Relaxed point defects in Ti2SnO6 (P-31m)

Each is one defect in a periodic cell, named by the atoms that it adds and removes. Nearby atoms may have rearranged, and its site needn't be the most stable one. Unless it was free, the lattice is the bulk crystal's, which may come from another functional.

Co in place of one Sn atom (CoO48Sn7Ti16, charge -1, atomic moments summing to 3.9 μB), loosely relaxed in r2SCAN:
72
Lattice="-10.0247 0 0 -5.0123 8.6816 0 -2.5062 4.3408 -8.8974" pbc="T T T"
Ti -10.032 5.763 -8.873
Ti -4.989 5.772 -8.868
Ti -12.526 7.218 -8.86
Ti -7.525 10.146 -8.875
Ti -15.053 11.597 -8.863
Ti -9.993 11.567 -8.857
O -10.805 4.344 -7.853
O -8.37 5.829 -7.85
O -8.381 11.527 -7.853
O -5.799 4.334 -7.837
O -13.343 5.756 -7.829
O -10.876 7.19 -7.838
O -5.859 7.18 -7.843
O -13.311 8.665 -7.842
O -8.295 8.678 -7.845
O -15.893 10.166 -7.842
O -10.885 10.164 -7.85
O -13.392 11.525 -7.845
Co -12.528 4.339 -6.674
Sn -7.516 4.34 -6.674
Sn -15.035 8.68 -6.674
Sn -10.023 8.68 -6.674
O -6.663 2.851 -5.498
O -1.689 2.922 -5.519
O -9.234 4.345 -5.511
O -4.226 4.335 -5.494
O -11.664 5.832 -5.495
O -6.653 5.836 -5.503
O -14.177 7.194 -5.506
O -9.16 7.197 -5.499
O -11.75 8.682 -5.503
O -6.734 8.695 -5.506
O -14.186 10.181 -5.506
O -9.169 10.17 -5.51
Ti -10.041 2.905 -4.479
Ti -5.004 2.917 -4.477
Ti -10.048 5.792 -4.488
Ti -4.993 5.764 -4.485
Ti -12.518 7.209 -4.475
Ti -7.519 10.146 -4.488
Ti -7.509 7.23 -4.413
Ti -12.532 10.119 -4.423
O -3.368 2.846 -3.4
O -8.388 2.854 -3.406
O -10.804 4.342 -3.401
O -5.796 4.341 -3.402
O -13.388 5.83 -3.401
O -8.37 5.832 -3.401
O -10.884 7.192 -3.403
O -5.872 7.2 -3.401
O -13.322 8.687 -3.401
O -8.301 8.69 -3.405
O -15.903 10.184 -3.418
O -10.889 10.167 -3.4
Sn -12.525 4.333 -2.227
Sn -7.521 4.336 -2.225
Sn -15.038 8.686 -2.223
Sn -10.018 8.683 -2.225
O -9.158 1.492 -1.05
O -4.217 4.333 -1.05
O -9.169 7.187 -1.05
O -6.735 8.677 -1.05
O -4.139 1.484 -1.045
O -11.66 2.835 -1.032
O -6.649 2.853 -1.05
O -9.238 4.329 -1.045
O -11.667 5.82 -1.049
O -6.655 5.827 -1.048
O -4.15 7.189 -1.049
O -11.743 8.678 -1.048
Ti -5.007 2.895 -0.027
Ti -10.029 5.793 -0.039

Co in place of one Sn atom (CoO48Sn7Ti16, charge +1, atomic moments summing to 3.8 μB), loosely relaxed in r2SCAN:
72
Lattice="-10.0247 0 0 -5.0123 8.6816 0 -2.5062 4.3408 -8.8974" pbc="T T T"
Ti -10.019 5.757 -8.879
Ti -12.494 7.228 -8.877
Ti -7.53 7.247 -8.89
Ti -7.488 10.141 -8.879
Ti -15.035 11.603 -8.87
Ti -10.025 11.586 -8.875
O -10.77 4.338 -7.86
O -8.36 5.834 -7.853
O -5.79 4.339 -7.825
O -13.291 5.67 -7.758
O -10.871 7.174 -7.827
O -5.851 7.179 -7.842
O -13.297 8.655 -7.836
O -8.286 8.697 -7.836
O -15.884 10.18 -7.828
O -10.864 10.176 -7.846
O -13.373 11.518 -7.846
O -8.302 11.658 -7.779
Co -12.522 4.342 -6.675
Sn -7.518 4.339 -6.677
Sn -15.034 8.681 -6.675
Sn -10.022 8.68 -6.675
O -1.751 3.021 -5.601
O -11.752 5.695 -5.578
O -6.675 2.844 -5.496
O -9.245 4.339 -5.523
O -4.268 4.34 -5.489
O -6.674 5.841 -5.504
O -9.183 7.183 -5.501
O -4.163 7.184 -5.514
O -11.759 8.662 -5.512
O -6.748 8.707 -5.511
O -14.195 10.183 -5.503
O -9.174 10.183 -5.517
Ti -5.015 2.923 -4.474
Ti -10.006 5.776 -4.463
Ti -5.01 5.756 -4.483
Ti -12.56 7.223 -4.46
Ti -7.493 7.235 -4.457
Ti -12.507 10.109 -4.461
Ti -7.556 10.127 -4.462
Ti -9.984 2.899 -4.441
O -8.398 2.856 -3.402
O -3.356 2.858 -3.41
O -10.826 4.334 -3.425
O -5.806 4.346 -3.392
O -13.379 5.818 -3.417
O -8.396 5.825 -3.404
O -10.904 7.164 -3.436
O -5.891 7.2 -3.402
O -13.326 8.662 -3.417
O -8.311 8.703 -3.416
O -10.895 10.16 -3.406
O -5.894 10.197 -3.438
Sn -12.514 4.33 -2.211
Sn -7.505 4.352 -2.207
Sn -10.03 8.668 -2.237
Sn -5.026 8.688 -2.233
O -11.734 8.673 -1.06
O -9.166 1.481 -1.045
O -4.127 1.483 -1.048
O -11.645 2.822 -1.012
O -6.644 2.858 -1.044
O -9.227 4.314 -1.035
O -4.213 4.359 -1.033
O -11.649 5.819 -1.048
O -6.635 5.855 -1.014
O -14.179 7.198 -1.038
O -9.143 7.193 -1.046
O -6.722 8.685 -1.034
Ti -2.532 1.437 0
Ti -10.037 5.786 0

Co in place of one Sn atom (CoO48Sn7Ti16, charge +3, atomic moments summing to 3.5 μB), loosely relaxed in r2SCAN:
72
Lattice="-10.0247 0 0 -5.0123 8.6816 0 -2.5062 4.3408 -8.8974" pbc="T T T"
Ti -7.528 7.246 -8.847
Ti -12.532 10.144 -8.849
O -5.821 4.346 -7.856
O -10.875 7.215 -7.856
O -8.405 5.825 -7.85
O -5.861 7.177 -7.849
O -13.307 8.666 -7.849
O -8.288 8.695 -7.841
O -15.905 10.189 -7.796
O -10.865 10.193 -7.849
O -13.408 11.527 -7.842
O -10.988 4.353 -7.716
O -3.281 5.685 -7.724
O -8.301 11.693 -7.717
Sn -7.52 4.334 -6.667
Co -2.504 4.337 -6.663
Sn -10.017 8.68 -6.666
Sn -15.039 8.688 -6.647
O -1.747 3.026 -5.577
O -9.268 4.323 -5.559
O -14.154 7.156 -5.567
O -9.133 10.188 -5.558
O -6.65 2.846 -5.513
O -4.13 4.345 -5.543
O -11.722 5.748 -5.543
O -6.644 5.828 -5.526
O -9.162 7.183 -5.513
O -11.748 8.669 -5.526
O -6.738 8.694 -5.49
O -14.183 10.184 -5.489
Ti -4.978 2.91 -4.536
Ti -10.055 5.768 -4.538
Ti -4.973 5.764 -4.481
Ti -12.529 7.19 -4.478
Ti -7.501 7.165 -4.481
Ti -12.478 10.081 -4.483
Ti -9.929 2.879 -4.37
Ti -7.551 10.039 -4.372
O -3.323 2.85 -3.436
O -8.364 2.863 -3.382
O -10.829 4.305 -3.435
O -5.756 4.334 -3.433
O -8.387 5.805 -3.43
O -3.373 5.844 -3.379
O -10.898 7.154 -3.433
O -5.865 7.173 -3.418
O -13.302 8.667 -3.418
O -8.32 8.676 -3.383
O -15.899 10.177 -3.399
O -10.857 10.167 -3.43
Sn -15.024 8.662 -2.258
Sn -2.5 4.331 -2.246
Sn -7.468 4.387 -2.245
Sn -10.087 8.662 -2.245
O -4.149 1.485 -1.063
O -9.233 4.336 -1.062
O -9.207 1.431 -0.963
O -11.664 2.842 -1.033
O -6.659 2.854 -1.05
O -4.225 4.361 -1.032
O -11.686 5.84 -1.033
O -6.629 5.867 -1.018
O -14.206 7.246 -0.964
O -9.164 7.195 -1.049
O -11.789 8.676 -1.019
O -6.661 8.691 -0.965
Ti -2.583 1.458 -0.053
Ti -9.993 2.968 -0.051
Ti -7.513 1.513 -0.006
Ti -4.98 5.76 -0.01
Ti -12.519 7.191 -0.012
Ti -7.574 7.266 -0.003

Co in place of one Sn atom (CoO48Sn7Ti16, charge -3, atomic moments summing to 2.1 μB), loosely relaxed in r2SCAN:
72
Lattice="-10.0247 0 0 -5.0123 8.6816 0 -2.5062 4.3408 -8.8974" pbc="T T T"
Ti -10.035 5.755 -8.86
Ti -4.974 5.795 -8.863
Ti -12.555 7.21 -8.859
Ti -7.539 10.152 -8.861
Ti -15.048 11.609 -8.855
Ti -9.988 11.567 -8.854
O -10.766 4.341 -7.851
O -3.385 5.864 -7.859
O -8.398 11.494 -7.852
O -5.806 4.341 -7.846
O -8.365 5.824 -7.846
O -10.879 7.2 -7.845
O -5.874 7.198 -7.845
O -13.32 8.687 -7.844
O -8.304 8.675 -7.84
O -15.886 10.154 -7.849
O -10.884 10.158 -7.846
O -13.384 11.53 -7.84
Co -12.529 4.339 -6.673
Sn -7.516 4.339 -6.674
Sn -15.035 8.68 -6.674
Sn -10.023 8.68 -6.674
O -11.648 2.815 -5.489
O -6.667 2.855 -5.502
O -9.227 4.338 -5.503
O -4.267 4.338 -5.496
O -6.661 5.83 -5.508
O -11.647 5.865 -5.497
O -14.183 7.206 -5.499
O -9.161 7.203 -5.502
O -11.741 8.685 -5.508
O -6.725 8.674 -5.504
O -14.171 10.162 -5.504
O -9.166 10.16 -5.502
Ti -10.057 2.882 -4.484
Ti -5 2.924 -4.489
Ti -10.055 5.793 -4.493
Ti -4.998 5.753 -4.493
Ti -12.505 7.206 -4.489
Ti -7.491 10.153 -4.488
Ti -7.516 7.232 -4.401
Ti -12.528 10.126 -4.405
O -8.375 2.839 -3.392
O -3.368 2.844 -3.405
O -10.801 4.34 -3.405
O -5.797 4.339 -3.392
O -13.391 5.833 -3.409
O -8.371 5.829 -3.399
O -10.882 7.19 -3.392
O -5.878 7.188 -3.389
O -13.308 8.685 -3.389
O -8.294 8.674 -3.392
O -15.891 10.164 -3.388
O -10.886 10.165 -3.399
Sn -12.531 4.344 -2.238
Sn -7.522 4.336 -2.226
Sn -15.032 8.675 -2.213
Sn -10.017 8.683 -2.226
O -4.151 1.498 -1.058
O -11.672 2.856 -1.063
O -6.653 2.854 -1.052
O -9.245 4.345 -1.059
O -4.231 4.334 -1.061
O -11.661 5.831 -1.061
O -6.657 5.829 -1.058
O -9.168 7.19 -1.052
O -11.742 8.681 -1.058
O -9.158 1.494 -1.045
O -14.173 7.187 -1.042
O -6.737 8.679 -1.046
Ti -10.023 5.79 -0.051
Ti -5.011 2.891 -0.045

Co in place of one Sn atom (CoO48Sn7Ti16, charge -2, atomic moments summing to 3 μB), loosely relaxed in r2SCAN:
72
Lattice="-10.0247 0 0 -5.0123 8.6816 0 -2.5062 4.3408 -8.8974" pbc="T T T"
Ti -10.037 5.76 -8.861
Ti -4.982 5.788 -8.863
Ti -12.545 7.212 -8.856
Ti -7.533 10.149 -8.863
Ti -15.047 11.603 -8.855
Ti -9.991 11.572 -8.853
O -10.771 4.339 -7.856
O -13.406 5.859 -7.859
O -8.394 11.498 -7.856
O -5.805 4.339 -7.844
O -8.371 5.83 -7.848
O -10.878 7.198 -7.844
O -5.873 7.191 -7.846
O -13.314 8.683 -7.846
O -8.3 8.675 -7.845
O -15.889 10.159 -7.847
O -10.886 10.165 -7.848
O -13.385 11.527 -7.846
Co -12.529 4.339 -6.673
Sn -7.516 4.339 -6.675
Sn -15.035 8.68 -6.675
Sn -10.023 8.681 -6.675
O -11.652 2.82 -5.49
O -6.662 2.849 -5.5
O -9.228 4.34 -5.504
O -4.261 4.34 -5.492
O -6.66 5.833 -5.502
O -11.651 5.862 -5.492
O -14.181 7.201 -5.501
O -9.159 7.195 -5.5
O -11.745 8.686 -5.502
O -6.731 8.677 -5.502
O -14.172 10.168 -5.502
O -9.167 10.163 -5.504
Ti -10.05 2.89 -4.485
Ti -4.997 2.918 -4.487
Ti -10.052 5.788 -4.494
Ti -4.998 5.758 -4.492
Ti -12.511 7.209 -4.486
Ti -7.5 10.15 -4.492
Ti -7.513 7.234 -4.398
Ti -12.531 10.124 -4.405
O -8.371 2.847 -3.396
O -3.367 2.846 -3.404
O -10.804 4.34 -3.404
O -5.796 4.34 -3.399
O -13.39 5.831 -3.405
O -8.369 5.828 -3.399
O -10.883 7.191 -3.399
O -5.875 7.197 -3.392
O -13.317 8.688 -3.392
O -8.303 8.674 -3.396
O -15.894 10.168 -3.398
O -10.886 10.164 -3.399
Sn -7.519 4.337 -2.224
Sn -2.505 4.341 -2.234
Sn -15.034 8.678 -2.214
Sn -10.019 8.682 -2.225
O -4.156 1.49 -1.055
O -11.669 2.851 -1.053
O -6.652 2.856 -1.051
O -9.236 4.345 -1.055
O -4.222 4.332 -1.058
O -11.663 5.823 -1.058
O -6.655 5.829 -1.051
O -9.17 7.191 -1.052
O -11.743 8.679 -1.052
O -9.159 1.492 -1.047
O -14.173 7.188 -1.045
O -6.735 8.679 -1.047
Ti -10.026 5.787 -0.054
Ti -5.007 2.894 -0.045

Co in place of one Sn atom (CoO48Sn7Ti16, atomic moments summing to 4.8 μB), loosely relaxed in r2SCAN:
72
Lattice="-10.0247 0 0 -5.0123 8.6816 0 -2.5062 4.3408 -8.8974" pbc="T T T"
Ti -10.033 5.78 -8.874
Ti -5.001 5.781 -8.876
Ti -12.53 7.223 -8.869
Ti -7.522 10.142 -8.873
Ti -15.046 11.588 -8.865
Ti -10.011 11.579 -8.867
O -10.863 4.339 -7.831
O -5.792 4.338 -7.829
O -13.354 5.77 -7.831
O -8.381 5.826 -7.848
O -10.883 7.186 -7.829
O -5.866 7.182 -7.844
O -13.31 8.672 -7.843
O -8.296 8.682 -7.843
O -15.895 10.17 -7.832
O -10.877 10.172 -7.848
O -13.394 11.527 -7.843
O -8.349 11.579 -7.831
Co -12.528 4.339 -6.672
Sn -7.516 4.339 -6.675
Sn -15.035 8.68 -6.675
Sn -10.022 8.681 -6.675
O -11.704 2.91 -5.518
O -6.652 2.853 -5.5
O -9.241 4.341 -5.519
O -4.168 4.34 -5.517
O -11.697 5.78 -5.517
O -6.651 5.833 -5.505
O -14.175 7.191 -5.516
O -9.168 7.189 -5.5
O -11.749 8.678 -5.505
O -6.735 8.688 -5.505
O -14.179 10.178 -5.505
O -9.161 10.174 -5.519
Ti -10.03 2.897 -4.471
Ti -5.001 2.898 -4.474
Ti -10.032 5.781 -4.48
Ti -4.999 5.773 -4.482
Ti -12.523 7.217 -4.475
Ti -7.515 10.137 -4.477
Ti -7.511 7.232 -4.429
Ti -12.529 10.121 -4.436
O -8.383 2.854 -3.406
O -3.363 2.854 -3.408
O -10.813 4.341 -3.408
O -5.786 4.342 -3.413
O -13.386 5.824 -3.411
O -8.379 5.826 -3.406
O -10.89 7.183 -3.413
O -5.867 7.188 -3.406
O -13.314 8.677 -3.406
O -8.302 8.688 -3.405
O -15.899 10.178 -3.416
O -10.878 10.17 -3.406
Sn -12.527 4.337 -2.221
Sn -7.514 4.341 -2.224
Sn -15.036 8.682 -2.227
Sn -10.025 8.678 -2.224
O -9.163 1.484 -1.043
O -4.143 1.485 -1.046
O -11.664 2.841 -1.034
O -6.66 2.849 -1.045
O -9.237 4.332 -1.046
O -4.225 4.342 -1.045
O -11.671 5.831 -1.045
O -6.649 5.836 -1.038
O -14.177 7.194 -1.04
O -9.16 7.194 -1.045
O -11.753 8.678 -1.038
O -6.727 8.678 -1.043
Ti -5.009 2.897 -0.015
Ti -10.027 5.788 -0.023

Co in place of one Sn atom (CoO48Sn7Ti16, charge +2, atomic moments summing to 4.6 μB), loosely relaxed in r2SCAN:
72
Lattice="-10.0247 0 0 -5.0123 8.6816 0 -2.5062 4.3408 -8.8974" pbc="T T T"
Ti -10.018 5.756 -8.877
Ti -5.057 5.789 -8.892
Ti -12.493 7.242 -8.895
Ti -7.539 7.239 -8.882
Ti -12.557 10.119 -8.884
Ti -15.033 11.594 -8.868
Ti -10.066 11.574 -8.891
O -10.775 4.338 -7.859
O -5.791 4.339 -7.826
O -13.291 5.675 -7.764
O -8.365 5.834 -7.849
O -10.88 7.172 -7.821
O -5.858 7.181 -7.839
O -13.298 8.655 -7.836
O -8.289 8.697 -7.838
O -15.891 10.179 -7.825
O -10.87 10.173 -7.845
O -13.377 11.517 -7.845
O -8.287 11.672 -7.766
Co -12.525 4.34 -6.677
Sn -7.518 4.339 -6.677
Sn -15.034 8.681 -6.675
Sn -10.022 8.68 -6.675
O -1.749 3.012 -5.595
O -11.768 5.678 -5.592
O -6.67 2.844 -5.5
O -9.244 4.34 -5.522
O -4.262 4.34 -5.493
O -6.67 5.842 -5.504
O -9.176 7.185 -5.501
O -4.155 7.184 -5.519
O -11.756 8.661 -5.51
O -6.746 8.707 -5.511
O -14.188 10.182 -5.506
O -9.165 10.185 -5.523
Ti -5.014 2.924 -4.473
Ti -5.01 5.764 -4.484
Ti -7.481 7.241 -4.469
Ti -12.5 10.121 -4.47
Ti -9.969 2.89 -4.447
Ti -9.971 5.786 -4.448
Ti -12.568 7.254 -4.437
Ti -7.555 10.115 -4.447
O -10.845 4.34 -3.457
O -8.395 2.857 -3.4
O -3.347 2.859 -3.417
O -5.797 4.346 -3.397
O -13.366 5.816 -3.427
O -8.39 5.825 -3.4
O -10.901 7.161 -3.438
O -5.882 7.2 -3.401
O -13.323 8.669 -3.411
O -8.307 8.697 -3.405
O -10.888 10.164 -3.409
O -5.89 10.198 -3.436
Sn -12.516 4.329 -2.207
Sn -7.494 4.349 -2.206
Sn -10.041 8.671 -2.238
Sn -5.023 8.689 -2.238
O -4.129 1.483 -1.05
O -9.148 7.193 -1.05
O -11.741 8.672 -1.054
O -9.175 1.48 -1.037
O -11.649 2.821 -1.014
O -6.65 2.854 -1.042
O -9.231 4.321 -1.046
O -4.216 4.351 -1.039
O -11.656 5.819 -1.049
O -6.637 5.859 -1.012
O -4.169 7.201 -1.026
O -6.7 8.679 -0.998
Ti -4.975 5.77 -0.004

Fe in place of one Sn atom (FeO48Sn7Ti16, charge -2, atomic moments summing to 3.9 μB), loosely relaxed in r2SCAN:
72
Lattice="-10.0247 0 0 -5.0123 8.6816 0 -2.5062 4.3408 -8.8974" pbc="T T T"
Ti -10.038 5.758 -8.866
Ti -4.983 5.786 -8.868
Ti -12.544 7.216 -8.863
Ti -7.531 10.143 -8.869
Ti -15.045 11.601 -8.861
Ti -9.99 11.571 -8.859
O -10.779 4.339 -7.858
O -13.4 5.849 -7.859
O -8.393 11.502 -7.861
O -5.802 4.339 -7.844
O -8.369 5.829 -7.848
O -10.88 7.196 -7.843
O -5.875 7.192 -7.847
O -13.315 8.684 -7.846
O -8.301 8.675 -7.845
O -10.887 10.162 -7.849
O -5.865 10.159 -7.846
O -13.386 11.527 -7.845
Fe -12.528 4.339 -6.674
Sn -7.516 4.339 -6.674
Sn -15.035 8.68 -6.674
Sn -10.023 8.68 -6.675
O -11.657 2.83 -5.489
O -6.664 2.85 -5.5
O -9.23 4.339 -5.504
O -4.252 4.339 -5.49
O -6.659 5.832 -5.503
O -11.652 5.858 -5.487
O -14.18 7.202 -5.501
O -9.158 7.198 -5.499
O -11.743 8.686 -5.503
O -6.73 8.676 -5.502
O -14.17 10.168 -5.502
O -9.164 10.164 -5.505
Ti -10.049 2.891 -4.48
Ti -4.996 2.921 -4.482
Ti -10.052 5.789 -4.488
Ti -5 5.76 -4.487
Ti -12.513 7.215 -4.48
Ti -7.501 10.146 -4.485
Ti -7.515 7.232 -4.405
Ti -12.53 10.127 -4.413
O -8.373 2.846 -3.397
O -3.365 2.841 -3.398
O -10.801 4.338 -3.398
O -5.797 4.339 -3.396
O -13.389 5.833 -3.403
O -8.369 5.83 -3.398
O -10.881 7.193 -3.397
O -5.873 7.192 -3.393
O -13.314 8.686 -3.392
O -8.301 8.676 -3.396
O -15.893 10.166 -3.398
O -10.883 10.166 -3.4
Sn -7.519 4.335 -2.227
Sn -2.506 4.342 -2.234
Sn -15.033 8.677 -2.215
Sn -10.02 8.684 -2.223
O -9.161 1.496 -1.053
O -4.153 1.492 -1.054
O -1.646 2.853 -1.052
O -9.238 4.343 -1.055
O -4.225 4.333 -1.058
O -11.666 5.827 -1.057
O -6.657 5.826 -1.054
O -9.17 7.189 -1.052
O -11.742 8.68 -1.054
O -6.738 8.681 -1.053
O -6.655 2.854 -1.05
O -4.15 7.186 -1.048
Ti -5.009 2.89 -0.037
Ti -10.023 5.789 -0.047

Fe in place of one Sn atom (FeO48Sn7Ti16, atomic moments summing to 3.9 μB), loosely relaxed in r2SCAN:
72
Lattice="-10.0247 0 0 -5.0123 8.6816 0 -2.5062 4.3408 -8.8974" pbc="T T T"
Ti -10.022 5.758 -8.886
Ti -5.015 5.774 -8.883
Ti -12.499 7.211 -8.858
Ti -7.488 10.152 -8.877
Ti -15.035 11.599 -8.875
Ti -10.002 11.588 -8.861
O -10.765 4.34 -7.865
O -8.362 5.834 -7.855
O -5.795 4.337 -7.828
O -13.313 5.708 -7.778
O -10.863 7.182 -7.838
O -5.854 7.18 -7.842
O -13.298 8.656 -7.838
O -8.286 8.697 -7.84
O -15.877 10.172 -7.841
O -10.867 10.175 -7.845
O -13.374 11.521 -7.848
O -8.321 11.628 -7.789
Fe -12.526 4.341 -6.673
Sn -7.517 4.339 -6.675
Sn -15.034 8.681 -6.675
Sn -10.022 8.68 -6.675
O -1.721 2.973 -5.571
O -11.727 5.73 -5.561
O -6.672 2.844 -5.493
O -9.238 4.341 -5.52
O -4.269 4.339 -5.483
O -6.671 5.84 -5.5
O -9.179 7.185 -5.503
O -4.169 7.188 -5.507
O -11.759 8.662 -5.509
O -6.747 8.704 -5.51
O -14.192 10.18 -5.505
O -9.182 10.178 -5.509
Ti -10.014 2.904 -4.463
Ti -5.013 2.921 -4.464
Ti -10.035 5.773 -4.481
Ti -5.01 5.761 -4.474
Ti -12.556 7.204 -4.471
Ti -7.546 10.154 -4.488
Ti -7.509 7.238 -4.439
Ti -12.52 10.112 -4.444
O -8.398 2.855 -3.409
O -3.371 2.852 -3.393
O -10.809 4.335 -3.405
O -5.812 4.345 -3.388
O -8.396 5.828 -3.405
O -3.368 5.822 -3.403
O -10.902 7.169 -3.433
O -5.894 7.201 -3.398
O -13.326 8.664 -3.416
O -8.31 8.702 -3.419
O -10.899 10.159 -3.401
O -5.892 10.193 -3.437
Sn -12.516 4.332 -2.217
Sn -7.52 4.348 -2.209
Sn -10.018 8.671 -2.238
Sn -5.022 8.686 -2.231
O -9.156 1.486 -1.058
O -11.645 5.818 -1.052
O -11.728 8.674 -1.063
O -4.128 1.483 -1.042
O -11.647 2.825 -1.014
O -6.64 2.86 -1.05
O -9.23 4.318 -1.033
O -4.214 4.354 -1.036
O -6.638 5.851 -1.018
O -14.171 7.196 -1.047
O -9.144 7.19 -1.046
O -6.731 8.684 -1.047
Ti -5.017 2.902 -0.006
Ti -10.027 5.787 -0.015

Fe in place of one Sn atom (FeO48Sn7Ti16, charge +2, atomic moments summing to 3.7 μB), loosely relaxed in r2SCAN:
72
Lattice="-10.0247 0 0 -5.0123 8.6816 0 -2.5062 4.3408 -8.8974" pbc="T T T"
Ti -10.04 5.795 -8.89
Ti -5.014 5.778 -8.873
Ti -12.517 7.243 -8.876
Ti -7.518 7.222 -8.875
Ti -12.53 10.134 -8.888
Ti -7.502 10.112 -8.885
Ti -15.047 11.563 -8.868
Ti -10.024 11.587 -8.872
O -10.942 4.338 -7.773
O -5.791 4.338 -7.825
O -3.295 5.707 -7.779
O -8.391 5.827 -7.844
O -10.887 7.181 -7.823
O -5.866 7.178 -7.839
O -13.306 8.668 -7.84
O -8.296 8.688 -7.84
O -10.875 10.178 -7.844
O -5.874 10.173 -7.824
O -13.402 11.529 -7.839
O -8.312 11.649 -7.772
Fe -12.521 4.338 -6.669
Sn -7.518 4.339 -6.676
Sn -15.034 8.682 -6.674
Sn -10.022 8.679 -6.675
O -1.721 2.982 -5.578
O -4.099 4.34 -5.573
O -11.741 5.704 -5.583
O -6.644 2.852 -5.504
O -9.243 4.341 -5.524
O -6.645 5.831 -5.51
O -14.172 7.188 -5.523
O -9.171 7.182 -5.502
O -11.75 8.671 -5.508
O -6.739 8.694 -5.509
O -14.18 10.185 -5.507
O -9.159 10.178 -5.524
Ti -10.006 2.901 -4.463
Ti -4.994 2.888 -4.464
Ti -10.009 5.773 -4.468
Ti -4.996 5.791 -4.487
Ti -12.545 7.242 -4.456
Ti -7.506 7.232 -4.466
Ti -12.52 10.131 -4.477
Ti -7.532 10.12 -4.466
O -8.389 2.859 -3.412
O -3.355 2.857 -3.416
O -10.823 4.341 -3.422
O -5.77 4.342 -3.431
O -13.376 5.817 -3.424
O -8.385 5.823 -3.413
O -10.897 7.17 -3.43
O -5.859 7.182 -3.418
O -13.312 8.668 -3.415
O -8.301 8.695 -3.411
O -15.906 10.191 -3.436
O -10.872 10.176 -3.413
Sn -12.524 4.331 -2.213
Sn -7.499 4.348 -2.224
Sn -10.037 8.673 -2.222
Sn -5.015 8.685 -2.236
O -9.17 1.479 -1.036
O -4.138 1.481 -1.038
O -6.667 2.844 -1.038
O -1.633 2.829 -1.015
O -9.237 4.326 -1.041
O -4.227 4.351 -1.037
O -11.68 5.837 -1.035
O -6.642 5.851 -1.02
O -9.154 7.196 -1.038
O -4.161 7.202 -1.026
O -11.77 8.677 -1.019
O -6.719 8.678 -1.032

Fe in place of one Sn atom (FeO48Sn7Ti16, charge +4, atomic moments summing to 2 μB), loosely relaxed in r2SCAN:
72
Lattice="-10.0247 0 0 -5.0123 8.6816 0 -2.5062 4.3408 -8.8974" pbc="T T T"
Ti -7.517 7.23 -8.836
Ti -12.533 10.127 -8.843
O -5.819 4.339 -7.854
O -10.875 7.2 -7.852
O -10.867 10.186 -7.851
O -8.4 5.83 -7.849
O -5.863 7.171 -7.846
O -13.299 8.664 -7.849
O -8.293 8.696 -7.85
O -15.885 10.155 -7.848
O -13.408 11.529 -7.848
O -10.973 4.337 -7.706
O -3.304 5.71 -7.701
O -8.319 11.647 -7.697
Sn -7.52 4.341 -6.673
Sn -15.034 8.685 -6.673
Sn -10.024 8.674 -6.674
Fe -2.51 4.336 -6.456
O -9.277 4.336 -5.564
O -14.15 7.154 -5.572
O -9.133 10.208 -5.573
O -6.639 2.852 -5.516
O -11.768 3.025 -5.54
O -4.051 4.341 -5.537
O -11.762 5.665 -5.546
O -6.635 5.832 -5.516
O -9.171 7.178 -5.512
O -11.752 8.663 -5.515
O -6.74 8.699 -5.513
O -14.182 10.189 -5.511
Ti -7.512 7.231 -4.526
Ti -12.525 10.127 -4.533
Ti -9.978 2.903 -4.419
Ti -5.017 2.861 -4.436
Ti -9.985 5.774 -4.44
Ti -5.01 5.815 -4.441
Ti -12.549 7.254 -4.432
Ti -7.543 10.091 -4.422
O -3.361 2.848 -3.42
O -8.383 2.86 -3.411
O -10.807 4.34 -3.415
O -5.766 4.341 -3.435
O -13.383 5.825 -3.408
O -8.383 5.822 -3.429
O -10.896 7.164 -3.433
O -5.852 7.187 -3.424
O -13.313 8.665 -3.423
O -8.306 8.692 -3.412
O -15.904 10.19 -3.424
O -10.867 10.171 -3.431
Sn -15.036 8.689 -2.253
Sn -12.512 4.315 -2.242
Sn -7.484 4.367 -2.249
Sn -10.067 8.667 -2.246
O -4.148 1.484 -1.062
O -6.654 2.846 -1.064
O -9.234 4.333 -1.061
O -4.228 4.348 -1.057
O -11.67 5.835 -1.054
O -9.158 7.192 -1.066
O -9.199 1.425 -0.96
O -1.633 2.828 -1.033
O -6.636 5.856 -1.043
O -11.78 8.677 -1.037
O -14.219 7.272 -0.938
O -6.646 8.682 -0.947
Ti -2.577 1.442 -0.041
Ti -7.488 1.512 -0.043
Ti -9.98 2.951 -0.043
Ti -4.971 5.73 -0.037
Ti -12.501 7.169 -0.028
Ti -7.591 7.24 -0.036
